Relaxed point defects in Lu2TiO5 (Cmcm)

Each is one defect in a periodic cell, named by the atoms that it adds and removes. Nearby atoms may have rearranged, and its site needn't be the most stable one. Unless it was free, the lattice is the bulk crystal's, which may come from another functional.

One interstitial O atom (Lu20O51Ti10, charge -2), loosely relaxed in r2SCAN:
81
Lattice="0 0 -10.3109 0 10.754 0 10.0013 5.377 0" pbc="T T T"
Lu 6.056 6.865 -9.59
Lu 2 6.955 -9.583
Lu 3.974 12.257 -9.603
Lu 8.025 12.31 -9.581
Lu 0.059 1.399 -9.483
O 5.963 12.942 -9.494
O 2.015 2.32 -9.413
O 4.051 7.588 -9.402
O 8.065 7.597 -9.361
O 0.026 7.679 -9.382
O 9.266 15.522 -9.21
O 5.936 4.797 -9.055
O 4.09 10.191 -9.058
O 8.022 10.214 -9.051
O 2.016 4.878 -9.042
O 4.01 2.845 -7.735
O 0.035 3.013 -7.738
Ti 5.979 3.446 -7.74
Ti 1.968 3.529 -7.733
O 6.058 8.273 -7.737
O 2.121 8.368 -7.742
Ti 4.023 8.881 -7.736
Ti 8.03 8.889 -7.737
Ti 0.119 9.427 -7.719
O 1.071 11.007 -7.712
O 7.741 13.511 -7.741
O 5.931 4.795 -6.421
O 2.003 4.886 -6.432
O 4.088 10.192 -6.415
O 8.033 10.223 -6.429
O 9.243 15.541 -6.253
O 2.019 2.33 -6.054
O 4.049 7.584 -6.07
O 8.062 7.605 -6.11
O 0.033 7.724 -6.122
Lu 0.061 1.41 -5.975
O 5.969 12.94 -5.979
Lu 6.056 6.865 -5.884
Lu 1.997 6.962 -5.899
Lu 3.975 12.258 -5.867
Lu 8.035 12.322 -5.902
Lu 5.995 3.812 -4.455
Lu 2 3.867 -4.462
Lu 8.06 9.182 -4.476
Lu 4.041 9.194 -4.447
Lu 9.956 14.569 -4.417
O 0.034 3.128 -4.19
O 3.99 3.143 -4.188
O 6.049 8.49 -4.221
O 2.011 8.552 -4.238
O 7.977 13.843 -4.156
O 0.198 0.517 -3.918
O 6.066 5.893 -3.895
O 2.014 5.954 -3.905
O 3.981 11.267 -3.889
O 8.05 11.252 -3.908
Ti 0.153 1.823 -2.577
O 2.016 2.444 -2.578
Ti 6.129 7.219 -2.58
Ti 2.043 7.256 -2.578
O 0.017 7.789 -2.583
O 4.006 7.825 -2.583
O 8.022 7.758 -2.582
Ti 4.039 12.596 -2.581
Ti 8.01 12.555 -2.583
O 5.971 13.118 -2.582
O 2.019 5.944 -1.263
O 6.061 5.891 -1.268
O 8.04 11.244 -1.265
O 3.982 11.266 -1.271
O 0.189 0.513 -1.24
O 0.036 3.118 -0.958
O 3.99 3.141 -0.972
O 7.976 13.843 -1.01
O 6.046 8.49 -0.941
O 2.014 8.553 -0.925
Lu 5.995 3.81 -0.708
Lu 2.001 3.862 -0.698
Lu 4.04 9.192 -0.717
Lu 8.058 9.174 -0.691
Lu 9.958 14.557 -0.735

One interstitial O atom (Lu20O51Ti10), loosely relaxed in HSE06:
81
Lattice="0 0 -10.3109 0 10.754 0 10.0013 5.377 0" pbc="T T T"
Lu 1.971 6.922 -9.599
Lu 5.972 6.921 -9.603
Lu 9.983 6.902 -9.602
Lu 3.973 12.326 -9.614
Lu 7.968 12.28 -9.6
O 1.967 2.279 -9.378
O 7.981 7.611 -9.387
O 3.972 7.676 -9.367
O 5.983 13.033 -9.384
O 9.97 12.991 -9.389
O 3.218 10.231 -9.076
O 4.692 10.226 -9.06
O 1.952 4.847 -9.045
O 5.947 4.847 -9.045
O 7.956 10.195 -9.042
O 9.962 15.575 -9.04
O 3.99 2.952 -7.745
Ti 1.913 3.533 -7.746
Ti 5.933 3.532 -7.747
O 1.945 8.253 -7.71
O 6.019 8.263 -7.713
O 9.983 8.321 -7.737
Ti 3.932 8.869 -7.705
Ti 7.931 8.889 -7.734
O 7.987 13.691 -7.736
Ti 9.935 14.263 -7.735
O 3.951 10.214 -6.468
O 1.949 4.827 -6.426
O 5.962 4.826 -6.427
O 7.946 10.191 -6.426
O 9.971 15.567 -6.427
O 3.974 7.64 -6.162
O 1.976 2.245 -6.112
O 7.991 7.601 -6.084
O 5.972 12.997 -6.107
O 9.959 12.979 -6.08
Lu 1.956 6.902 -5.877
Lu 5.989 6.9 -5.877
Lu 9.987 6.894 -5.871
Lu 3.972 12.298 -5.886
Lu 7.963 12.273 -5.872
Lu 3.973 9.221 -4.455
Lu 1.975 3.837 -4.447
Lu 5.972 3.834 -4.445
Lu 7.978 9.202 -4.442
Lu 9.973 14.579 -4.443
O 3.972 3.123 -4.225
O 1.977 8.501 -4.232
O 5.967 8.5 -4.232
O 9.98 8.496 -4.211
O 7.968 13.874 -4.208
O 0.014 0.529 -3.887
O 2.01 5.911 -3.888
O 5.984 5.911 -3.891
O 3.995 11.29 -3.906
O 7.99 11.283 -3.887
Ti 0.048 1.837 -2.582
O 1.967 2.419 -2.581
Ti 2.031 7.222 -2.582
Ti 6.046 7.221 -2.584
O 3.956 7.827 -2.59
O 7.96 7.784 -2.588
Ti 4.036 12.594 -2.589
Ti 8.04 12.59 -2.582
O 5.949 13.17 -2.582
O 9.963 13.16 -2.587
O 0.008 0.537 -1.27
O 2.017 5.922 -1.274
O 5.991 5.921 -1.275
O 3.995 11.301 -1.283
O 7.999 11.29 -1.27
O 1.965 8.495 -0.973
O 5.977 8.496 -0.975
O 9.975 8.503 -0.959
O 7.972 13.882 -0.961
O 3.971 3.131 -0.939
Lu 3.971 9.22 -0.751
Lu 1.97 3.847 -0.722
Lu 5.977 3.846 -0.725
Lu 7.976 9.209 -0.72
Lu 9.974 14.588 -0.719

One interstitial O atom (Lu20O51Ti10, charge -1, atomic moments summing to 0.9 μB), relaxed in HSE06:
81
Lattice="0 0 -10.3109 0 10.754 0 10.0013 5.377 0" pbc="T T T"
Lu 0.035 1.523 -9.567
Lu 2.009 6.857 -9.559
Lu 6.025 6.888 -9.578
Lu 4.059 12.225 -9.567
Lu 8.028 12.17 -9.533
O 2.064 2.189 -9.382
O 4.015 7.569 -9.387
O 0.022 7.62 -9.336
O 8.025 7.623 -9.312
O 6.042 13.006 -9.332
O 6.95 10.174 -9.108
O 2.094 4.777 -9.01
O 5.975 4.819 -9.008
O 3.897 10.154 -9.011
O 8.969 10.158 -9.044
O 9.986 15.576 -9.006
Ti 7.895 9.049 -7.838
O 0.176 2.841 -7.7
O 4.065 2.883 -7.698
Ti 1.976 3.468 -7.704
Ti 5.942 3.494 -7.711
O 2.048 8.248 -7.699
O 5.931 8.24 -7.702
Ti 3.978 8.848 -7.709
O 8.053 13.675 -7.705
Ti 9.949 14.247 -7.712
O 1.997 4.785 -6.388
O 6.004 4.811 -6.399
O 4.022 10.159 -6.391
O 7.955 10.255 -6.447
O 9.992 15.564 -6.399
O 8.03 7.676 -6.158
O 0.031 7.606 -6.062
O 6.032 12.987 -6.06
O 2.059 2.187 -6.029
O 4.02 7.565 -6.027
Lu 0.017 1.523 -5.868
Lu 6.048 6.898 -5.867
Lu 2.021 6.865 -5.837
Lu 4.045 12.232 -5.825
Lu 8.03 12.3 -5.831
Lu 8.036 9.209 -4.471
Lu 2.039 3.797 -4.412
Lu 6.033 3.833 -4.416
Lu 0.034 9.209 -4.416
Lu 4.033 9.164 -4.409
O 0.024 3.115 -4.203
O 4.043 3.095 -4.163
O 2.019 8.478 -4.177
O 6.046 8.485 -4.182
O 8.03 13.882 -4.176
O 0.052 0.524 -3.873
O 2.063 5.877 -3.854
O 6.102 5.897 -3.877
O 8.088 11.276 -3.875
O 4.094 11.248 -3.85
O 2.005 2.382 -2.556
Ti 6.207 7.197 -2.551
O 0 7.779 -2.55
O 3.981 7.758 -2.555
O 8.03 7.788 -2.564
O 6.022 13.141 -2.551
Ti 0.141 1.82 -2.548
Ti 2.138 7.189 -2.545
Ti 4.173 12.565 -2.543
Ti 8.15 12.576 -2.543
O 8.081 11.271 -1.254
O 0.07 0.503 -1.245
O 2.054 5.878 -1.235
O 6.15 5.871 -1.247
O 4.119 11.251 -1.234
O 6.027 8.44 -0.972
O 0.031 3.08 -0.942
O 4.043 3.091 -0.931
O 2.019 8.473 -0.918
O 8.031 13.832 -0.9
Lu 2.038 3.797 -0.682
Lu 6.048 3.806 -0.669
Lu 0.023 9.186 -0.668
Lu 4.031 9.167 -0.686
Lu 8.03 9.219 -0.645

One interstitial O atom (Lu20O51Ti10, charge -2), loosely relaxed in HSE06:
81
Lattice="0 0 -10.3109 0 10.754 0 10.0013 5.377 0" pbc="T T T"
Lu 6.057 6.87 -9.59
Lu 2.004 6.962 -9.576
Lu 3.974 12.265 -9.601
Lu 8.027 12.316 -9.572
Lu 0.057 1.399 -9.475
O 5.963 12.951 -9.482
O 2.013 2.326 -9.407
O 4.056 7.595 -9.397
O 8.064 7.612 -9.356
O 0.03 7.692 -9.38
O 9.281 15.52 -9.204
O 5.937 4.794 -9.051
O 4.087 10.19 -9.056
O 2.005 4.877 -9.033
O 8.024 10.215 -9.044
O 4.006 2.862 -7.736
O 0.033 3.029 -7.737
Ti 1.962 3.542 -7.735
Ti 5.976 3.46 -7.738
O 6.064 8.278 -7.736
O 2.143 8.376 -7.738
Ti 4.027 8.895 -7.738
Ti 8.026 8.906 -7.736
Ti 0.121 9.436 -7.721
O 1.065 10.989 -7.72
O 7.724 13.523 -7.737
O 5.932 4.793 -6.423
O 1.995 4.882 -6.441
O 4.087 10.19 -6.418
O 8.03 10.22 -6.432
O 9.262 15.533 -6.256
O 2.013 2.333 -6.064
O 4.054 7.594 -6.075
O 8.062 7.617 -6.115
O 0.034 7.726 -6.116
Lu 0.056 1.407 -5.989
O 5.965 12.949 -5.99
Lu 6.056 6.869 -5.885
Lu 2.002 6.966 -5.9
Lu 3.973 12.266 -5.874
Lu 8.031 12.322 -5.903
Lu 1.994 3.862 -4.461
Lu 8.057 9.181 -4.47
Lu 5.993 3.806 -4.449
Lu 4.04 9.189 -4.439
Lu 9.959 14.566 -4.41
O 0.029 3.116 -4.187
O 3.988 3.137 -4.183
O 2.011 8.545 -4.234
O 6.047 8.485 -4.212
O 7.977 13.836 -4.147
O 0.191 0.525 -3.915
O 6.067 5.895 -3.891
O 2.016 5.953 -3.901
O 3.991 11.274 -3.89
O 8.045 11.254 -3.902
Ti 0.166 1.815 -2.578
O 2.017 2.424 -2.58
Ti 2.048 7.24 -2.581
Ti 6.136 7.204 -2.582
O 8.013 7.741 -2.58
O 0.015 7.776 -2.582
O 3.997 7.809 -2.583
Ti 8.017 12.541 -2.582
Ti 4.048 12.584 -2.582
O 5.97 13.098 -2.582
O 2.02 5.948 -1.267
O 6.066 5.894 -1.273
O 8.038 11.249 -1.266
O 3.991 11.273 -1.275
O 0.184 0.523 -1.245
O 0.029 3.112 -0.97
O 3.989 3.136 -0.979
O 6.046 8.484 -0.952
O 7.977 13.835 -1.017
O 2.012 8.542 -0.931
Lu 5.994 3.806 -0.715
Lu 1.996 3.859 -0.699
Lu 4.039 9.187 -0.724
Lu 8.055 9.177 -0.693
Lu 9.961 14.557 -0.743

Lu in place of one Ti atom (Lu21O50Ti9, charge +1), loosely relaxed in r2SCAN:
80
Lattice="0 0 -10.3109 0 10.754 0 10.0013 5.377 0" pbc="T T T"
Lu 2.069 6.899 -9.65
Lu 7.929 12.275 -9.65
Lu 6.034 6.88 -9.601
Lu 10 7.065 -9.617
Lu 3.963 12.253 -9.601
O 10 12.978 -9.604
O 2.001 2.288 -9.381
O 4.056 7.6 -9.428
O 7.998 7.663 -9.379
O 5.94 12.978 -9.43
O 2.013 4.856 -9.06
O 7.984 10.231 -9.06
O 6.018 4.807 -9.041
O 3.981 10.182 -9.041
O 0.025 10.586 -8.53
O 3.995 2.922 -7.734
O 0 3.032 -7.736
Ti 5.951 3.466 -7.735
Ti 2.014 3.554 -7.736
O 2.136 8.126 -7.733
O 6.005 8.303 -7.734
Ti 4.042 8.842 -7.734
Ti 7.976 8.932 -7.734
O 7.863 13.503 -7.735
Lu 10 13.984 -7.734
O 9.978 15.993 -7.023
O 6.017 4.806 -6.427
O 2.012 4.856 -6.41
O 3.978 10.181 -6.426
O 7.985 10.235 -6.41
O 2.001 2.284 -6.093
O 8.001 7.663 -6.091
O 4.057 7.6 -6.039
O 5.941 12.979 -6.039
Lu 0.001 1.677 -5.861
Lu 6.037 6.879 -5.867
O 0 7.61 -5.858
Lu 3.963 12.252 -5.867
Lu 2.07 6.899 -5.816
Lu 7.931 12.278 -5.819
Lu 5.954 3.843 -4.445
Lu 2.007 3.853 -4.433
Lu 4.046 9.217 -4.446
Lu 7.994 9.232 -4.432
Lu 0 9.133 -4.288
O 3.972 3.119 -4.191
O -0.001 3.156 -4.178
O 2.041 8.531 -4.187
O 6.029 8.498 -4.191
O 7.958 13.91 -4.19
O -0.001 0.507 -3.974
O 2.091 5.908 -3.873
O 6.025 5.903 -3.896
O 3.98 11.278 -3.895
O 7.91 11.288 -3.874
Ti 0.007 1.817 -2.583
O 1.968 2.376 -2.581
Ti 2.173 7.238 -2.577
Ti 6.074 7.209 -2.578
O 4.036 7.778 -2.578
O 8.03 7.756 -2.58
Ti 3.941 12.585 -2.579
Ti 7.838 12.615 -2.577
O 5.965 13.157 -2.579
O 9.996 13.232 -2.574
O 2.093 5.91 -1.282
O 6.024 5.902 -1.261
O 3.977 11.278 -1.262
O 7.907 11.287 -1.283
O 0.001 0.509 -1.197
O 3.972 3.12 -0.968
O 0 3.159 -0.991
O 2.041 8.533 -0.967
O 6.029 8.498 -0.967
O 7.958 13.911 -0.964
Lu -0.001 9.135 -0.855
Lu 5.954 3.843 -0.711
Lu 2.008 3.856 -0.729
Lu 4.047 9.217 -0.71
Lu 7.992 9.234 -0.729

Lu in place of one Ti atom (Lu21O50Ti9, charge +1), relaxed in HSE06:
80
Lattice="0 0 -10.3109 0 10.754 0 10.0013 5.377 0" pbc="T T T"
Lu 2.069 6.893 -9.606
Lu 6.032 6.884 -9.589
Lu 9.998 7.07 -9.641
Lu 3.962 12.262 -9.586
Lu 7.924 12.273 -9.6
O 9.999 12.935 -9.497
O 1.996 2.286 -9.372
O 4.055 7.609 -9.394
O 7.999 7.661 -9.369
O 5.938 12.985 -9.392
O 2.028 4.838 -9.061
O 7.956 10.214 -9.06
O 5.997 4.811 -9.013
O 3.986 10.186 -9.014
O 0.033 10.41 -9.021
O 0.002 3.102 -7.756
O 4.001 2.94 -7.717
Ti 5.936 3.484 -7.713
Ti 1.987 3.577 -7.733
O 2.127 8.167 -7.702
O 5.997 8.323 -7.717
Ti 4.04 8.862 -7.713
Ti 7.973 8.953 -7.732
O 7.87 13.545 -7.702
Lu 9.996 14.07 -7.716
O 9.995 5.488 -7.627
O 6.018 4.804 -6.405
O 1.998 4.869 -6.414
O 3.961 10.179 -6.404
O 7.983 10.246 -6.413
O 1.992 2.275 -6.117
O 8.004 7.652 -6.117
Lu 10 6.996 -5.961
O 4.045 7.602 -6.02
O 5.95 12.978 -6.02
Lu 6.028 6.884 -5.855
Lu 3.968 12.262 -5.857
Lu 2.052 6.919 -5.785
O 0 7.73 -5.829
Lu 7.944 12.3 -5.787
Lu 1.993 3.844 -4.446
Lu 5.952 3.833 -4.415
Lu 4.047 9.209 -4.415
Lu 8.007 9.223 -4.445
O -0.001 3.104 -4.261
O 3.962 3.114 -4.176
O 6.036 8.494 -4.177
O 0.01 0.497 -4.068
O 2.042 8.518 -4.128
O 7.954 13.901 -4.146
Lu 9.998 14.488 -4.133
O 6.028 5.905 -3.877
O 3.997 11.281 -3.876
O 2.051 5.901 -3.843
O 7.968 11.283 -3.841
Ti 0.028 1.785 -2.635
O 1.961 2.358 -2.597
Ti 6.12 7.192 -2.568
O 8.035 7.741 -2.596
O 4.026 7.76 -2.552
Ti 3.941 12.57 -2.567
O 5.977 13.146 -2.552
Ti 2.193 7.211 -2.537
Ti 7.859 12.594 -2.535
O 9.964 13.186 -2.474
O 0.005 0.493 -1.33
O 6.067 5.901 -1.252
O 3.956 11.277 -1.253
O 2.126 5.905 -1.249
O 7.888 11.287 -1.249
O 3.97 3.112 -0.967
O 6.028 8.492 -0.968
O 10 8.512 -1.018
O 2.032 8.511 -0.931
O 7.96 13.895 -0.908
Lu 9.996 14.517 -0.759
Lu 2.008 3.846 -0.736
Lu 5.958 3.834 -0.688
Lu 4.038 9.21 -0.689
Lu 7.99 9.225 -0.735

Lu in place of one Ti atom (Lu21O50Ti9, charge -1), relaxed in HSE06:
80
Lattice="0 0 -10.3109 0 10.754 0 10.0013 5.377 0" pbc="T T T"
Lu -0.001 1.582 -9.629
Lu 2.026 6.904 -9.629
Lu 6.021 6.89 -9.603
Lu 3.977 12.269 -9.602
Lu 7.974 12.28 -9.629
O -0.001 7.545 -9.536
O 2.001 2.272 -9.372
O 4.038 7.611 -9.426
O 7.998 7.647 -9.373
O 5.961 12.985 -9.428
O 0.008 10.324 -9.22
O 2.022 4.842 -9.042
O 5.999 4.812 -9.041
O 4 10.19 -9.04
O 7.974 10.217 -9.043
O 3.998 2.913 -7.735
O -0.001 3 -7.735
Ti 1.989 3.533 -7.735
Ti 5.977 3.482 -7.735
O 2.157 8.199 -7.734
O 6.004 8.292 -7.734
Ti 4.016 8.86 -7.735
Ti 7.998 8.91 -7.735
O 7.842 13.573 -7.735
Lu 9.998 14.255 -7.735
O 2.022 4.841 -6.427
O 5.997 4.812 -6.429
O 3.999 10.19 -6.43
O 7.973 10.218 -6.428
O 9.989 15.701 -6.25
O 2.001 2.271 -6.098
O 7.998 7.648 -6.097
O 4.039 7.61 -6.044
O 5.961 12.986 -6.042
Lu 6.021 6.891 -5.867
O 0 7.545 -5.933
Lu 3.978 12.269 -5.868
Lu -0.001 1.582 -5.841
Lu 2.026 6.903 -5.841
Lu 7.975 12.28 -5.841
Lu 5.986 3.835 -4.436
Lu 2.01 3.856 -4.438
Lu 4.014 9.213 -4.437
Lu 7.991 9.233 -4.438
Lu -0.001 9.255 -4.406
O 3.991 3.13 -4.209
O -0.001 3.203 -4.205
O 2.011 8.528 -4.18
O 6.009 8.507 -4.209
O 7.989 13.905 -4.178
O 2.054 5.92 -3.875
O 6.015 5.917 -3.885
O 3.99 11.293 -3.885
O 7.956 11.297 -3.875
O 0.012 0.6 -3.849
Ti 0.01 1.899 -2.58
O 2.005 2.455 -2.579
Ti 2.007 7.241 -2.58
Ti 6.011 7.233 -2.58
O -0.001 7.754 -2.58
O 4.025 7.804 -2.58
O 7.992 7.83 -2.58
Ti 4.007 12.61 -2.58
Ti 8.017 12.617 -2.579
O 5.971 13.178 -2.58
O 2.053 5.921 -1.284
O 6.014 5.916 -1.276
O 9.996 5.977 -1.311
O 3.989 11.293 -1.275
O 7.955 11.296 -1.285
O 3.991 3.13 -0.95
O 0.001 3.203 -0.955
O 2.011 8.529 -0.981
O 6.01 8.507 -0.951
O 7.99 13.905 -0.981
Lu 0 9.255 -0.753
Lu 5.986 3.835 -0.723
Lu 2.01 3.857 -0.721
Lu 4.014 9.213 -0.722
Lu 7.992 9.232 -0.722

Lu in place of one Ti atom (Lu21O50Ti9, atomic moments summing to 0.9 μB), loosely relaxed in HSE06:
80
Lattice="0 0 -10.3109 0 10.754 0 10.0013 5.377 0" pbc="T T T"
Lu 2.012 6.897 -9.618
Lu 6 6.882 -9.606
Lu 9.992 6.994 -9.581
Lu 3.984 12.261 -9.607
Lu 7.973 12.278 -9.618
O 9.995 12.941 -9.514
O 2.006 2.263 -9.391
O 4.024 7.607 -9.412
O 7.978 7.64 -9.378
O 5.961 12.984 -9.418
O 9.99 15.727 -9.278
O 2.009 4.833 -9.038
O 5.985 4.811 -9.042
O 3.978 10.19 -9.041
O 7.949 10.213 -9.038
O 0.006 2.908 -7.735
O 3.978 2.917 -7.736
Ti 2.03 3.521 -7.735
Ti 5.984 3.483 -7.735
O 2.132 8.227 -7.735
O 6.006 8.302 -7.735
Ti 3.977 8.863 -7.736
Ti 7.911 8.902 -7.735
O 7.846 13.604 -7.735
Lu 9.986 14.308 -7.735
O 2.01 4.834 -6.433
O 5.987 4.812 -6.429
O 3.978 10.19 -6.43
O 7.948 10.213 -6.433
O 9.994 15.727 -6.193
O 2.006 2.263 -6.08
O 4.024 7.607 -6.059
O 7.978 7.64 -6.093
O 5.961 12.985 -6.053
O 9.995 12.941 -5.957
Lu 2.012 6.897 -5.854
Lu 6 6.882 -5.865
Lu 9.992 6.993 -5.89
Lu 3.984 12.262 -5.864
Lu 7.973 12.278 -5.853
Lu 7.957 9.235 -4.453
Lu 5.992 3.833 -4.446
Lu 2.027 3.854 -4.45
Lu 4.003 9.215 -4.449
Lu 9.997 14.575 -4.391
O 3.995 3.128 -4.195
O 2.014 8.504 -4.171
O 5.991 8.503 -4.207
O 9.986 8.522 -4.226
O 7.978 13.882 -4.181
O 2.086 5.907 -3.886
O 6.046 5.915 -3.884
O 4.013 11.29 -3.887
O 7.985 11.283 -3.887
O 0.002 0.53 -3.672
Ti 0.052 2.066 -2.58
O 1.936 2.523 -2.58
Ti 2.128 7.217 -2.58
Ti 6.057 7.228 -2.58
O 4.018 7.771 -2.58
O 7.987 7.883 -2.58
Ti 4.124 12.603 -2.58
Ti 8.095 12.593 -2.58
O 5.962 13.15 -2.58
O 9.972 13.106 -2.58
O 0.004 0.53 -1.487
O 2.085 5.907 -1.274
O 6.047 5.915 -1.277
O 4.014 11.29 -1.273
O 7.985 11.283 -1.274
O 3.995 3.128 -0.965
O 2.014 8.504 -0.989
O 5.99 8.503 -0.953
O 7.978 13.882 -0.98
O 9.986 8.523 -0.934
Lu 9.998 14.575 -0.769
Lu 5.992 3.833 -0.714
Lu 2.028 3.854 -0.71
Lu 4.003 9.215 -0.711
Lu 7.957 9.235 -0.707

One interstitial Ti atom (Lu20O50Ti11, charge +4), loosely relaxed in r2SCAN:
81
Lattice="0 0 -10.3109 0 10.754 0 10.0013 5.377 0" pbc="T T T"
Lu 9.947 7.029 -9.699
Lu 4.037 12.405 -9.7
Lu 1.991 6.879 -9.555
Lu 6.006 6.89 -9.637
Lu 7.983 12.272 -9.64
O 1.992 2.105 -9.381
O 7.97 7.651 -9.394
O 6.015 13.029 -9.396
O 4.026 7.704 -9.314
O 9.962 13.081 -9.312
O 1.993 4.796 -9.113
O 5.933 4.846 -9.059
O 8.05 10.225 -9.061
O 0.178 10.347 -8.972
O 3.812 10.345 -8.973
Ti 1.994 9.951 -8.915
O 0.007 2.947 -7.772
O 3.978 2.945 -7.772
Ti 1.99 3.474 -7.774
O 1.99 8.558 -7.755
Ti 5.843 3.534 -7.748
O 6.1 8.336 -7.728
Ti 8.138 8.912 -7.749
O 7.885 13.712 -7.728
Ti 4.346 8.797 -7.613
Ti 9.637 14.174 -7.616
O 1.994 4.799 -6.494
O 5.906 4.813 -6.416
O 4.248 10.179 -6.411
O 8.083 10.19 -6.417
O 9.741 15.556 -6.415
O 1.991 2.175 -6.182
O 4.034 7.55 -6.218
O 9.951 12.926 -6.217
O 8.004 7.602 -6.112
O 5.978 12.979 -6.109
Lu 1.991 6.874 -5.958
Lu 9.982 6.874 -5.892
Lu 3.998 12.252 -5.892
Lu 6.058 6.835 -5.829
Lu 7.927 12.214 -5.831
Lu 1.991 3.797 -4.543
Lu 6.001 3.804 -4.474
O 1.993 8.459 -4.5
Lu 7.987 9.176 -4.475
Lu 0.003 9.215 -4.43
Lu 3.98 9.214 -4.429
O 9.996 8.485 -4.25
O 3.99 3.108 -4.249
O 5.964 8.414 -4.148
O 8.021 13.789 -4.146
O 1.99 5.869 -3.998
O 0.144 0.517 -3.919
O 6.197 5.844 -3.893
O 7.78 11.219 -3.896
O 3.838 11.271 -3.917
Ti 1.995 7.212 -2.758
Ti 0.092 1.84 -2.633
O 1.991 2.436 -2.604
Ti 6.311 7.173 -2.599
O 8.081 7.754 -2.603
Ti 7.674 12.548 -2.601
Ti 3.891 12.595 -2.632
O 5.903 13.131 -2.601
O 0.339 8.077 -2.502
O 3.651 8.071 -2.502
O 6.04 5.914 -1.267
O 9.918 5.937 -1.277
O 4.071 11.312 -1.279
O 7.949 11.289 -1.269
O 1.993 6.116 -1.228
O 0.021 3.189 -0.991
O 3.967 3.188 -0.99
O 6.042 8.477 -1.025
O 7.947 13.854 -1.031
Lu 1.994 3.967 -0.809
Lu 4.111 9.257 -0.784
Lu 9.877 14.637 -0.78
Lu 5.976 3.874 -0.727
Lu 8.015 9.246 -0.728
O 1.994 9.055 -0.186

One interstitial Ti atom (Lu20O50Ti11, charge +2, atomic moments summing to 1.8 μB), loosely relaxed in r2SCAN:
81
Lattice="0 0 -10.3109 0 10.754 0 10.0013 5.377 0" pbc="T T T"
Lu 1.971 6.939 -9.648
Lu 6.006 6.946 -9.636
Lu 9.965 6.921 -9.62
Lu 3.993 12.261 -9.639
Lu 8.021 12.291 -9.625
O 1.982 2.255 -9.354
O 7.99 7.626 -9.372
O 6.005 13.011 -9.356
O 9.995 13.005 -9.366
O 3.985 7.561 -9.324
O 3.969 10.203 -9.063
O 7.957 10.232 -9.053
O 9.985 15.612 -9.053
O 2.355 4.88 -9.022
O 5.615 4.881 -9.026
O 3.99 2.924 -7.736
Ti 1.855 3.357 -7.737
Ti 6.111 3.359 -7.736
Ti 3.985 4.886 -7.736
O 5.997 8.345 -7.736
O 1.994 8.353 -7.736
O 9.97 8.351 -7.736
Ti 0.036 8.93 -7.736
Ti 3.938 8.907 -7.737
Ti 7.881 8.919 -7.737
O 8.022 13.743 -7.736
O 2.355 4.879 -6.45
O 5.614 4.881 -6.446
O 3.97 10.203 -6.41
O 7.957 10.231 -6.419
O 9.985 15.611 -6.419
O 1.982 2.256 -6.119
O 3.985 7.563 -6.148
O 7.991 7.627 -6.1
O 6.005 13.01 -6.117
O 9.996 13.005 -6.106
Lu 9.965 6.92 -5.853
Lu 1.97 6.939 -5.826
Lu 6.006 6.946 -5.835
Lu 3.992 12.262 -5.834
Lu 8.023 12.29 -5.848
Lu 2.012 3.863 -4.439
Lu 5.984 3.86 -4.434
Lu 3.993 9.221 -4.43
Lu 7.998 9.248 -4.446
Lu 9.989 14.628 -4.442
O 3.992 3.116 -4.233
O 0.004 3.165 -4.24
O 1.987 8.523 -4.222
O 5.992 8.514 -4.209
O 7.984 13.914 -4.237
O 0.037 0.567 -3.891
O 1.961 5.919 -3.893
O 6.104 5.917 -3.898
O 4.032 11.287 -3.888
O 8.036 11.316 -3.891
Ti 0.083 1.887 -2.58
O 1.991 2.489 -2.58
Ti 6.138 7.245 -2.579
Ti 2.071 7.253 -2.581
O 3.956 7.793 -2.581
O 8.002 7.838 -2.58
Ti 4.082 12.629 -2.581
Ti 8.097 12.642 -2.58
O 5.958 13.244 -2.581
O 9.961 13.235 -2.58
O 0.037 0.567 -1.269
O 1.961 5.919 -1.269
O 6.103 5.917 -1.262
O 4.032 11.287 -1.273
O 8.035 11.316 -1.27
O 5.992 8.514 -0.951
O 3.992 3.116 -0.927
O 0.004 3.166 -0.92
O 1.987 8.523 -0.94
O 7.984 13.915 -0.924
Lu 2.012 3.864 -0.722
Lu 5.983 3.86 -0.728
Lu 3.993 9.221 -0.731
Lu 7.997 9.249 -0.714
Lu 9.989 14.628 -0.717
